Relaxed surfaces of Ca3Bi2O6 (P21/c)

Miller indices refer to the conventional cell with roughly a = 9.4 Å, b = 12.2 Å, c = 6.8 Å, beta = 104.5°. A slab's termination, or an adsorbate's site, needn't be the most stable one. Unless it was free, the lattice is the bulk crystal's, which may come from another functional.

A (010) slab (8 Bi, 12 Ca and 24 O atoms), relaxed in r2SCAN with the first 20 atoms held:
44
Lattice="6.7731 0 0 -2.3361 9.1432 0 0 0 28.0364" pbc="T T F"
O 1.74 4.425 11.439
Ca 3.676 3.039 11.698
O 0.138 6.72 11.73
Ca 4.775 6.149 12.144
Ca 0.227 8.911 12.379
O -2.155 8.496 12.628
Bi 6.21 1.285 12.904
Bi 1.551 5.791 13.012
O 4.202 1.088 13.438
O 3.953 4.433 13.588
O 0.484 4.711 14.448
O 0.235 8.055 14.598
Bi 2.886 3.352 15.024
Bi -1.773 7.858 15.132
O 6.592 0.648 15.409
Ca 4.21 0.233 15.658
Ca -0.338 2.994 15.892
O 4.299 2.423 16.306
Ca 0.761 6.104 16.339
O 2.697 4.718 16.597
O 0.676 0.879 8.658
O 2.198 4.338 8.777
Bi 4.102 5.133 8.78
Bi 2.702 1.073 8.864
O 1.262 8.402 9.352
Ca 3.541 8.885 9.736
Ca 1.276 6.209 9.837
Ca 0.454 2.965 10.106
O 3.559 6.661 10.112
O 5.157 4.335 10.388
O 2.23 1.531 10.877
O 5.539 1.578 10.949
O -1.102 7.565 17.088
O 2.207 7.612 17.159
O -0.72 4.808 17.649
O 0.878 2.482 17.924
Ca 3.983 6.178 17.93
Ca 3.161 2.934 18.199
Ca 0.896 0.259 18.301
O 3.175 0.741 18.684
Bi 1.735 8.071 19.172
Bi 0.335 4.01 19.256
O 2.239 4.805 19.26
O 3.761 8.264 19.378
